Relaxed surfaces of NiFeP (P4/nmm)

Miller indices refer to the conventional cell with roughly a = 3.5 Å, c = 5.7 Å. A slab's termination, or an adsorbate's site, needn't be the most stable one. Unless it was free, the lattice is the bulk crystal's, which may come from another functional.

A (111) slab (10 Fe, 10 Ni and 10 P atoms), relaxed in r2SCAN:
30
Lattice="4.8687 0 0 2.4344 6.2547 0 0 0 24.2164" pbc="T T F"
P 2.434 6.163 7.081
Fe 2.434 0.428 7.472
Ni 3.659 4.397 7.588
Ni 6.078 4.397 7.588
Fe 4.869 1.963 7.995
P 2.434 2.602 8.059
P 4.869 5.212 9.282
Fe 2.434 5.813 9.546
Ni 3.644 3.423 9.858
Ni 6.093 3.423 9.858
Fe 2.434 1 10.216
P 4.869 1.605 10.421
P 2.434 4.282 11.552
Fe 4.869 4.859 11.813
Ni 1.217 2.465 12.108
Ni 3.652 2.465 12.108
Fe 4.869 0.07 12.403
P 2.434 0.648 12.664
P 4.869 3.324 13.796
Fe 2.434 3.93 14
Ni 1.225 1.506 14.358
Ni 3.644 1.506 14.358
Fe 4.869 5.371 14.67
P 2.434 5.972 14.934
P 2.434 2.327 16.157
Fe 4.869 2.966 16.222
Ni 1.209 0.532 16.628
Ni 3.659 0.532 16.628
Fe 2.434 4.501 16.744
P 4.869 5.021 17.135

A (101) slab (16 Fe, 16 Ni and 16 P atoms), relaxed in r2SCAN:
48
Lattice="6.7117 0 0 0 6.8854 0 0 0 25.2829" pbc="T T F"
P 6.016 4.332 6.843
Ni 5.12 2.46 7.293
Ni 5.12 6.204 7.293
Fe 0.827 2.938 7.758
Fe 0.828 5.725 7.758
P 6.489 0.888 8.02
P 3.091 2.641 8.154
P 3.091 6.023 8.15
Ni 4.57 4.331 8.763
Ni 4.353 0.89 8.877
Fe 1.74 0.89 9.291
Fe 1.912 4.332 9.465
Fe 6.264 2.555 9.907
Fe 6.275 6.105 9.909
Ni 3.62 2.635 10.363
Ni 3.618 6.026 10.354
P 4.907 4.332 11.016
P 4.842 0.889 11.103
P 1.454 2.615 11.103
P 1.464 6.046 11.126
Ni 2.707 0.886 11.83
Ni 2.807 4.333 11.896
Fe 0.059 4.35 12.208
Fe 0.025 0.873 12.263
Fe 4.53 6.067 12.916
Fe 4.495 2.59 12.971
Ni 1.748 2.607 13.283
Ni 1.848 6.054 13.349
P 3.091 0.894 14.052
P 3.101 4.325 14.076
P 6.425 6.052 14.076
P 6.36 2.608 14.163
Ni 0.937 0.914 14.825
Ni 0.935 4.305 14.815
Fe 4.992 0.835 15.27
Fe 5.003 4.386 15.272
Fe 2.643 2.608 15.713
Fe 2.815 6.051 15.887
Ni 0.201 6.05 16.301
Ni 6.697 2.61 16.416
P 1.464 0.918 17.028
P 1.464 4.3 17.025
P 4.777 6.052 17.158
Fe 3.727 1.215 17.421
Fe 3.728 4.002 17.42
Ni 6.147 0.737 17.885
Ni 6.146 4.48 17.885
P 5.251 2.608 18.336

A (201) slab (28 Fe, 28 Ni and 28 P atoms), relaxed in r2SCAN:
84
Lattice="6.8854 0 0 0 12.0263 0 0 0 25.6852" pbc="T T F"
Ni 0.829 11.314 7.137
Ni 4.33 11.314 7.139
P 2.579 0.493 7.428
P 6.022 0.604 7.46
P 6.022 5.04 7.801
P 0.81 9.226 8.284
P 4.349 9.226 8.285
Fe 2.577 2.471 8.438
Fe 6.023 2.679 8.388
Ni 4.035 4.473 8.448
Ni 1.122 4.473 8.454
Fe 0.423 6.876 8.515
Fe 4.733 6.876 8.511
Ni 2.578 10.564 8.602
Ni 6.023 10.668 8.672
P 2.579 6.076 8.972
Fe 0.83 0.647 9.315
Fe 4.329 0.65 9.308
Fe 2.58 8.232 9.737
P 0.841 2.842 9.926
P 4.317 2.848 9.921
Fe 6.019 8.382 9.937
Ni 6.022 4.531 10.156
Ni 0.87 10.274 10.337
Ni 4.287 10.275 10.332
Ni 2.58 4.311 10.373
P 2.578 11.658 10.721
P 6.023 11.671 10.744
Fe 0.915 6.28 10.911
Fe 4.25 6.289 10.909
Fe 2.572 1.763 11.405
Fe 6.025 1.787 11.398
P 0.872 8.394 11.589
P 4.289 8.402 11.611
Ni 0.824 3.745 11.948
Ni 4.338 3.765 11.951
Ni 2.581 9.795 11.983
Ni 6.019 9.86 12.012
P 6.029 5.2 12.308
P 2.576 5.175 12.413
Fe 0.867 11.801 12.616
Fe 4.287 11.818 12.569
Fe 6.011 7.317 13.007
Fe 2.592 7.3 13.054
P 4.302 1.917 13.21
P 0.85 1.891 13.315
Ni 0.86 9.258 13.611
Ni 4.297 9.323 13.64
Ni 2.541 3.327 13.672
Ni 6.055 3.347 13.675
P 2.59 10.716 14.013
P 6.007 10.724 14.034
Fe 0.853 5.304 14.226
Fe 4.307 5.329 14.219
Fe 2.629 0.803 14.714
Fe 5.964 0.812 14.712
P 0.856 7.447 14.879
P 4.301 7.46 14.903
Ni 4.299 2.781 15.25
Ni 2.592 8.843 15.291
Ni 6.008 8.844 15.286
Ni 0.856 2.561 15.467
P 2.561 4.243 15.702
P 6.038 4.25 15.697
Fe 0.86 10.736 15.686
Fe 4.299 10.886 15.886
Fe 2.55 6.441 16.315
Fe 6.049 6.444 16.308
P 4.299 1.016 16.651
Ni 0.855 8.45 16.951
Ni 4.3 8.554 17.021
Fe 2.145 0.216 17.112
Fe 6.456 0.216 17.109
Ni 2.844 2.619 17.175
Ni 5.757 2.619 17.169
Fe 0.856 4.413 17.235
Fe 4.302 4.62 17.185
P 2.529 9.892 17.338
P 6.069 9.892 17.339
P 0.857 2.052 17.823
P 0.856 6.488 18.163
P 4.3 6.598 18.195
Ni 2.549 7.804 18.484
Ni 6.05 7.804 18.486

A (211) slab (14 Fe, 14 Ni and 14 P atoms), relaxed in r2SCAN:
42
Lattice="6.7117 0 0 -3.1799 6.8401 0 0 0 24.5424" pbc="T T F"
P 3.556 5.762 7.168
Ni 1.553 4.944 7.515
Fe -1.3 4.831 7.945
Ni 5.42 0.363 8.133
Fe 1.304 0.661 8.22
P 1.617 2.956 8.353
P 0.185 6.526 8.437
Ni -0.491 2.487 8.831
Fe 3.557 2.027 9.186
Fe 3.134 4.977 9.479
Ni 0.544 4.515 9.656
P -0.095 0.52 10.027
P -1.691 3.893 10.01
Ni 1.309 6.69 10.403
Fe -1.352 6.335 10.69
Fe 1.326 2.335 10.927
Ni 5.393 1.971 11.154
P 3.238 1.341 11.546
P 1.699 4.767 11.53
Ni -0.461 4.137 11.865
Fe 3.602 3.776 12.08
Fe 3.107 6.62 12.463
Ni 0.458 6.258 12.677
P -0.061 2.214 12.996
P -1.702 5.629 13.012
Ni 4.496 1.585 13.388
Fe 1.851 1.221 13.615
Fe 1.349 4.06 13.852
Ni -1.311 3.706 14.139
P 3.272 3.036 14.515
P 1.689 6.503 14.532
Ni -0.546 5.881 14.886
Fe 3.575 5.419 15.064
Fe -0.379 1.529 15.356
Ni 3.668 1.069 15.711
P -0.187 3.87 16.106
P 1.561 0.6 16.189
Fe 1.873 2.895 16.322
Ni 4.468 3.194 16.409
Fe 1.297 5.565 16.597
Ni -1.555 5.453 17.027
P 3.153 4.634 17.374

A (111) slab (8 Fe, 8 Ni and 8 P atoms), relaxed in r2SCAN:
24
Lattice="4.8687 0 0 2.4344 6.2547 0 0 0 21.974" pbc="T T F"
P 2.434 6.162 7.079
Fe 2.434 0.426 7.485
Ni 3.661 4.401 7.593
Ni 6.076 4.401 7.593
Fe 4.869 1.958 8.009
P 2.434 2.605 8.052
P 4.869 5.218 9.295
Fe 2.434 5.81 9.56
Ni 3.644 3.409 9.849
Ni 6.093 3.409 9.849
Fe 2.434 1.022 10.223
P 4.869 1.606 10.437
P 2.434 4.271 11.537
Fe 4.869 4.856 11.749
Ni 1.21 2.468 12.125
Ni 3.659 2.468 12.125
Fe 4.869 0.067 12.414
P 2.434 0.659 12.679
P 4.869 3.272 13.921
Fe 2.434 3.919 13.965
Ni 1.227 1.476 14.381
Ni 3.642 1.476 14.381
Fe 4.869 5.451 14.488
P 2.434 5.969 14.895

A (111) slab with F added as an adsorbate (1 F, 16 Fe, 16 Ni and 16 P atoms, net moment 1.3 μB), relaxed in r2SCAN with the first 24 atoms held:
49
Lattice="2.4344 6.2547 0 -7.3031 6.2547 0 0 0 21.974" pbc="T T F"
P -2.434 6.162 5.829
P -4.869 12.417 5.829
Fe -4.869 6.68 6.235
Fe 0 6.68 6.235
Ni -3.661 4.401 6.343
Ni -1.207 4.401 6.343
Ni 1.207 4.401 6.343
Ni -3.642 10.656 6.343
Fe 0 1.958 6.759
P -2.434 2.605 6.802
Fe -2.434 8.212 6.759
P -4.869 8.859 6.802
P -4.869 5.218 8.045
P 0 5.218 8.045
Fe -2.434 5.81 8.31
Fe -4.869 12.065 8.31
Ni -3.644 3.409 8.599
Ni -1.224 3.409 8.599
Ni 1.224 3.409 8.599
Ni -3.659 9.664 8.599
Fe -4.869 7.277 8.973
Fe 0 7.277 8.973
P 0 1.606 9.187
P -2.434 7.861 9.187
P -2.434 4.277 10.276
P -4.869 10.52 10.296
Fe -4.87 4.858 10.49
Fe -0.004 4.855 10.491
Ni -1.214 2.446 10.851
Ni -6.092 8.729 10.911
Ni -3.649 8.731 10.912
Ni -1.217 8.708 10.855
Fe 0.002 0.07 11.207
Fe -2.436 6.342 11.183
P -4.87 6.902 11.409
P -0.001 6.904 11.422
P -0.053 3.271 12.635
P -2.377 9.511 12.634
Fe -2.423 3.921 12.663
Fe -4.882 10.176 12.812
Ni -1.241 1.478 13.135
Ni -1.202 7.716 13.134
Fe -4.833 5.394 13.229
Fe -0.031 5.44 13.22
Ni -6.094 7.646 13.159
Ni -3.645 7.649 13.158
P -2.398 5.922 13.654
P -4.93 12.215 13.674
F -4.86 8.827 14.354

A (111) slab with F added as an adsorbate (1 F, 16 Fe, 16 Ni and 16 P atoms, net moment 0.6 μB), relaxed in r2SCAN with the first 24 atoms held:
49
Lattice="2.4344 6.2547 0 -7.3031 6.2547 0 0 0 21.974" pbc="T T F"
P -2.434 6.162 5.829
P -4.869 12.417 5.829
Fe -4.869 6.68 6.235
Fe 0 6.68 6.235
Ni -3.661 4.401 6.343
Ni -1.207 4.401 6.343
Ni 1.207 4.401 6.343
Ni -3.642 10.656 6.343
Fe 0 1.958 6.759
P -2.434 2.605 6.802
Fe -2.434 8.212 6.759
P -4.869 8.859 6.802
P -4.869 5.218 8.045
P 0 5.218 8.045
Fe -2.434 5.81 8.31
Fe -4.869 12.065 8.31
Ni -3.644 3.409 8.599
Ni -1.224 3.409 8.599
Ni 1.224 3.409 8.599
Ni -3.659 9.664 8.599
Fe -4.869 7.277 8.973
Fe 0 7.277 8.973
P 0 1.606 9.187
P -2.434 7.861 9.187
P -2.435 4.276 10.278
P -4.869 10.524 10.283
Fe 0.006 4.854 10.492
Fe -4.873 4.832 10.612
Ni -1.21 2.478 10.869
Ni -6.092 8.717 10.877
Ni -3.65 8.717 10.875
Ni -1.219 8.73 10.868
Fe -0.017 0.056 11.153
Fe -2.416 6.314 11.151
P 0.002 6.921 11.416
P -4.868 6.908 11.453
P 0.012 3.262 12.676
Fe -2.406 3.899 12.747
P -2.446 9.539 12.667
Fe -4.902 10.145 12.747
Ni -1.238 1.498 13.126
Ni -6.089 7.663 13.113
Ni -3.644 7.68 13.108
Ni -1.196 7.766 13.122
Fe -0.003 5.449 13.216
P -2.348 5.983 13.61
P -4.955 12.222 13.61
Fe -4.866 5.402 13.662
F -4.862 5.01 15.394

A (111) slab (16 Fe, 16 Ni and 16 P atoms), relaxed in r2SCAN with the first 24 atoms held:
48
Lattice="2.4344 6.2547 0 -7.3031 6.2547 0 0 0 21.974" pbc="T T F"
P -2.434 6.162 5.829
P -4.869 12.417 5.829
Fe -4.869 6.68 6.235
Fe 0 6.68 6.235
Ni -3.661 4.401 6.343
Ni -1.207 4.401 6.343
Ni 1.207 4.401 6.343
Ni -3.642 10.656 6.343
Fe 0 1.958 6.759
P -2.434 2.605 6.802
Fe -2.434 8.212 6.759
P -4.869 8.859 6.802
P -4.869 5.218 8.045
P 0 5.218 8.045
Fe -2.434 5.81 8.31
Fe -4.869 12.065 8.31
Ni -3.644 3.409 8.599
Ni -1.224 3.409 8.599
Ni 1.224 3.409 8.599
Ni -3.659 9.664 8.599
Fe -4.869 7.277 8.973
Fe 0 7.277 8.973
P 0 1.606 9.187
P -2.434 7.861 9.187
P -2.435 4.27 10.285
P -4.868 10.523 10.288
Fe -4.871 4.854 10.501
Fe 0 4.855 10.497
Ni -1.21 2.462 10.873
Ni -6.093 8.723 10.879
Ni -3.646 8.72 10.877
Ni -1.226 8.72 10.874
Fe -0.001 0.062 11.169
Fe -2.429 6.323 11.166
P -4.869 6.909 11.429
P -0.002 6.912 11.43
P -0.002 3.268 12.672
Fe -2.435 3.917 12.701
P -2.432 9.522 12.674
Fe -4.869 10.166 12.733
Ni -1.227 1.471 13.133
Ni -6.076 7.727 13.13
Ni -3.662 7.73 13.13
Ni -1.209 7.726 13.134
Fe -4.86 5.448 13.244
Fe -0.01 5.446 13.236
P -4.865 12.223 13.645
P -2.439 5.963 13.65
